Relaxed structures: P63/mmc BN(0001) on P-3m1 HfS2(0001)

9 cells of BN(0001) on 4 of HfS2(0001), with [1-210] along [11-20]; the film is strained by −3.3% and −3.3% in the plane and −1.8% along its normal. The learned potential PET-MAD placed the film on the substrate, for up to three pairs of terminations. DFT then relaxed up to 6 Å on each side of the interface, with the rest of the substrate held and the rest of the film rigid, and the same atoms of each slab alone.

The interface (54 B, 16 Hf, 54 N and 32 S atoms), relaxed in r2SCAN+rVV10:
156
Lattice="7.2596 0 0 -3.6298 6.287 0 0 0 53.76" pbc="T T F"
S 1.813 1.04 6.95
S 5.443 1.04 6.95
S -0.002 4.183 6.95
S 3.628 4.183 6.95
Hf 1.81 3.13 8.386
Hf 5.439 3.13 8.386
Hf -0.005 6.273 8.386
Hf 3.624 6.273 8.386
S -0.003 2.088 9.821
S 3.626 2.088 9.821
S -1.818 5.232 9.821
S 1.812 5.232 9.821
S 1.815 1.048 12.832
S 5.445 1.048 12.832
S 0 4.191 12.832
S 3.63 4.191 12.832
Hf 0 0 14.268
Hf 3.63 0 14.268
Hf -1.815 3.143 14.268
Hf 1.815 3.143 14.268
S 0 2.096 15.704
S 3.63 2.096 15.704
S -1.815 5.239 15.704
S 1.815 5.239 15.704
S 1.815 1.048 18.717
S 5.445 1.048 18.717
S 0 4.191 18.717
S 3.63 4.191 18.717
Hf 0 0 20.153
Hf 3.63 0 20.153
Hf -1.815 3.143 20.153
Hf 1.815 3.143 20.153
S 0 2.096 21.589
S 3.63 2.096 21.589
S -1.815 5.239 21.589
S 1.815 5.239 21.589
S 1.826 1.056 24.544
S 5.456 1.057 24.546
S 0.01 4.201 24.544
S 3.642 4.201 24.544
Hf 0.012 0.009 25.981
Hf 3.641 0.009 25.981
Hf -1.804 3.153 25.981
Hf 1.826 3.153 25.981
S 0.011 2.105 27.413
S 3.641 2.105 27.413
S -1.804 5.248 27.424
S 1.826 5.249 27.413
N 5.495 1.088 30.582
B -0.555 1.787 30.62
B 1.865 1.787 30.629
B 4.285 1.787 30.621
N 1.865 3.184 30.555
B 0.655 3.883 30.628
B 3.075 3.883 30.621
B 1.865 5.978 30.621
N 0.655 1.088 30.661
N 3.075 1.088 30.666
N -0.555 3.185 30.659
N 4.286 3.185 30.652
B -1.765 3.884 30.714
N 0.654 5.28 30.665
N 3.076 5.28 30.654
B -2.974 5.978 30.716
B -0.556 5.978 30.723
N -1.765 5.279 30.805
B 0.654 1.088 33.912
B 3.074 1.088 33.912
B 5.494 1.088 33.907
N -0.556 1.786 33.905
N 1.864 1.787 33.9
N 4.284 1.786 33.905
B -0.556 3.183 33.911
B 1.864 3.184 33.896
B 4.284 3.183 33.91
N -1.766 3.882 33.93
N 0.654 3.882 33.9
N 3.074 3.882 33.898
B -1.766 5.279 33.931
B 0.654 5.279 33.911
B 3.074 5.279 33.91
N -2.976 5.978 33.93
N -0.556 5.978 33.931
N 1.864 5.978 33.905
N 0.645 1.083 37.164
N 3.065 1.083 37.164
N 5.485 1.083 37.164
B -0.565 1.781 37.164
B 1.855 1.781 37.164
B 4.275 1.781 37.164
N -0.564 3.179 37.164
N 1.855 3.179 37.164
N 4.275 3.179 37.164
B -1.774 3.877 37.164
B 0.645 3.877 37.164
B 3.065 3.877 37.164
N -1.774 5.274 37.164
N 0.645 5.274 37.164
N 3.065 5.274 37.164
B -2.984 5.973 37.164
B -0.565 5.973 37.164
B 1.855 5.973 37.164
B 0.645 1.083 40.341
B 3.065 1.083 40.341
B 5.485 1.083 40.341
N -0.565 1.781 40.341
N 1.855 1.781 40.341
N 4.275 1.781 40.341
B -0.564 3.179 40.341
B 1.855 3.179 40.341
B 4.275 3.179 40.341
N -1.774 3.877 40.341
N 0.645 3.877 40.341
N 3.065 3.877 40.341
B -1.774 5.274 40.341
B 0.645 5.274 40.341
B 3.065 5.274 40.341
N -2.984 5.973 40.341
N -0.565 5.973 40.341
N 1.855 5.973 40.341
N 0.646 1.071 43.596
N 3.066 1.071 43.596
N 5.486 1.071 43.596
B -0.564 1.769 43.594
B 1.856 1.769 43.594
B 4.276 1.769 43.594
N -0.564 3.166 43.596
N 1.856 3.166 43.596
N 4.276 3.166 43.596
B -1.774 3.865 43.594
B 0.646 3.865 43.594
B 3.066 3.865 43.594
N -1.774 5.262 43.596
N 0.646 5.262 43.596
N 3.066 5.262 43.596
B -2.984 5.961 43.594
B -0.564 5.961 43.594
B 1.856 5.961 43.594
B 0.645 1.095 46.864
B 3.065 1.095 46.864
B 5.485 1.095 46.864
N -0.564 1.794 46.86
N 1.856 1.794 46.86
N 4.275 1.794 46.86
B -0.565 3.191 46.864
B 1.855 3.191 46.864
B 4.275 3.191 46.864
N -1.774 3.889 46.86
N 0.646 3.889 46.86
N 3.065 3.889 46.86
B -1.774 5.286 46.864
B 0.645 5.286 46.864
B 3.065 5.286 46.864
N -2.984 5.985 46.86
N -0.564 5.985 46.86
N 1.856 5.985 46.86

The strained slab of P63/mmc BN(0001) alone (54 B and 54 N atoms), relaxed in r2SCAN+rVV10:
108
Lattice="7.2596 0 0 -3.6298 6.287 0 0 0 30.24" pbc="T T F"
N 0.702 1.083 7.006
N 3.122 1.083 7.005
N 5.542 1.083 7.005
B -0.507 1.782 7.008
B 1.912 1.782 7.008
B 4.332 1.782 7.007
N -0.507 3.179 7.003
N 1.912 3.179 7.003
N 4.332 3.179 7.001
B -1.717 3.877 7.005
B 0.702 3.877 7.007
B 3.122 3.877 7.005
N -1.717 5.275 7.003
N 0.702 5.275 7.005
N 3.122 5.274 7.003
B -2.927 5.973 7.008
B -0.508 5.973 7.008
B 1.912 5.973 7.008
B 0.689 1.069 10.283
B 3.109 1.069 10.282
B 5.528 1.069 10.282
N -0.521 1.768 10.282
N 1.899 1.768 10.282
N 4.318 1.768 10.281
B -0.521 3.165 10.281
B 1.899 3.165 10.282
B 4.319 3.165 10.281
N -1.731 3.863 10.28
N 0.689 3.863 10.281
N 3.109 3.863 10.28
B -1.731 5.261 10.281
B 0.689 5.26 10.282
B 3.109 5.261 10.281
N -2.941 5.959 10.282
N -0.521 5.959 10.282
N 1.899 5.959 10.282
N 0.706 1.087 13.537
N 3.126 1.087 13.537
N 5.546 1.087 13.537
B -0.504 1.785 13.537
B 1.916 1.785 13.537
B 4.336 1.785 13.537
N -0.504 3.182 13.537
N 1.916 3.182 13.537
N 4.336 3.182 13.537
B -1.714 3.881 13.537
B 0.706 3.881 13.537
B 3.126 3.881 13.537
N -1.714 5.278 13.537
N 0.706 5.278 13.537
N 3.126 5.278 13.537
B -2.924 5.977 13.537
B -0.504 5.977 13.537
B 1.916 5.977 13.537
B 0.706 1.087 16.714
B 3.126 1.087 16.714
B 5.546 1.087 16.714
N -0.504 1.785 16.714
N 1.916 1.785 16.714
N 4.336 1.785 16.714
B -0.504 3.182 16.714
B 1.916 3.182 16.714
B 4.336 3.182 16.714
N -1.714 3.881 16.714
N 0.706 3.881 16.714
N 3.126 3.881 16.714
B -1.714 5.278 16.714
B 0.706 5.278 16.714
B 3.126 5.278 16.714
N -2.924 5.977 16.714
N -0.504 5.977 16.714
N 1.916 5.977 16.714
N 0.707 1.075 19.969
N 3.127 1.075 19.969
N 5.547 1.075 19.969
B -0.503 1.773 19.968
B 1.916 1.773 19.968
B 4.336 1.773 19.968
N -0.503 3.17 19.969
N 1.917 3.17 19.969
N 4.337 3.17 19.969
B -1.713 3.869 19.968
B 0.707 3.869 19.968
B 3.126 3.869 19.968
N -1.713 5.266 19.969
N 0.707 5.266 19.969
N 3.127 5.266 19.969
B -2.923 5.965 19.968
B -0.503 5.965 19.968
B 1.916 5.965 19.968
B 0.706 1.099 23.237
B 3.126 1.099 23.237
B 5.546 1.099 23.237
N -0.504 1.797 23.233
N 1.916 1.797 23.233
N 4.336 1.797 23.233
B -0.504 3.195 23.237
B 1.916 3.195 23.237
B 4.336 3.195 23.237
N -1.714 3.893 23.233
N 0.706 3.893 23.233
N 3.126 3.893 23.233
B -1.714 5.29 23.237
B 0.706 5.29 23.237
B 3.126 5.29 23.237
N -2.924 5.989 23.233
N -0.504 5.989 23.233
N 1.916 5.989 23.233
